Relaxed structures: C2/c Ba2ZnO3(001) on F-43m VFeSb(100)

2 cells of Ba2ZnO3(001) on 4 of VFeSb(100), with [100] along [001]; the film is strained by +1.3% and −1.1% in the plane and +0.0% along its normal. The learned potential PET-MAD placed the film on the substrate, for up to three pairs of terminations. DFT then relaxed up to 6 Å on each side of the interface, with the rest of the substrate held and the rest of the film rigid, and the same atoms of each slab alone.

The strained slab of C2/c Ba2ZnO3(001) alone (24 Ba, 36 O and 12 Zn atoms), relaxed in r2SCAN+rVV10:
72
Lattice="4.0576 4.0576 0 -8.1151 8.1151 0 0 0 30.72" pbc="T T F"
O -0.516 5.629 6.598
O -6.603 7.658 6.599
Ba -2.329 3.906 6.922
Ba -4.358 9.992 6.921
O 2.272 3.733 7.754
O -3.815 5.762 7.754
Zn 0.677 4.893 7.912
Zn -5.409 6.922 7.912
Ba 0.295 1.239 7.969
Ba -1.733 7.325 7.969
O -0.52 3.775 9.054
O 0.779 6.607 9.075
O -5.307 8.636 9.075
O -2.547 9.862 9.054
Zn -1.631 2.634 10.174
Zn -3.66 8.72 10.174
Ba 2.066 3.025 10.345
Ba -4.021 5.054 10.345
O -0.412 1.09 10.556
O -2.441 7.176 10.556
Ba -0.425 5.512 11.271
Ba -6.511 7.541 11.271
O -2.331 3.514 11.819
O -4.36 9.601 11.819
O 1.119 3.818 12.637
O -4.968 5.847 12.637
Ba -0.781 1.776 13.165
Ba -2.809 7.862 13.165
O -0.783 6.211 13.9
O -6.869 8.239 13.9
Ba -3.287 4.297 14.14
Ba -5.316 10.383 14.14
Zn 0.401 4.673 14.273
Zn -5.686 6.701 14.273
O -0.749 3.514 15.35
O 2.06 4.78 15.367
O -4.027 6.809 15.367
O -2.778 9.601 15.35
Zn -1.901 2.379 16.451
Zn -3.93 8.466 16.451
Ba -1.519 6.077 16.582
Ba -7.605 8.106 16.582
O -3.462 3.528 16.822
O -5.491 9.614 16.822
Ba 0.99 3.552 17.556
Ba -5.097 5.581 17.556
O -0.985 1.712 18.079
O -3.014 7.799 18.079
O -0.76 5.088 18.907
O -6.846 7.117 18.907
Ba -2.735 3.215 19.452
Ba -4.764 9.302 19.452
O 1.687 3.212 20.166
O -4.4 5.241 20.166
Ba -0.238 0.721 20.371
Ba -2.266 6.808 20.371
Zn 0.14 4.42 20.556
Zn -5.947 6.449 20.556
O 0.237 6.074 21.637
O -5.849 8.103 21.637
O -0.994 3.315 21.686
O -3.022 9.402 21.686
Ba 1.539 2.477 22.773
Zn 1.94 6.169 22.804
Zn -4.147 8.197 22.804
Ba -0.49 8.564 22.773
O 3.089 4.573 22.974
O -2.997 6.601 22.974
Ba -1.14 5.106 23.811
Ba -3.169 11.192 23.811
O -2.844 3.295 24.13
O -4.873 9.381 24.13
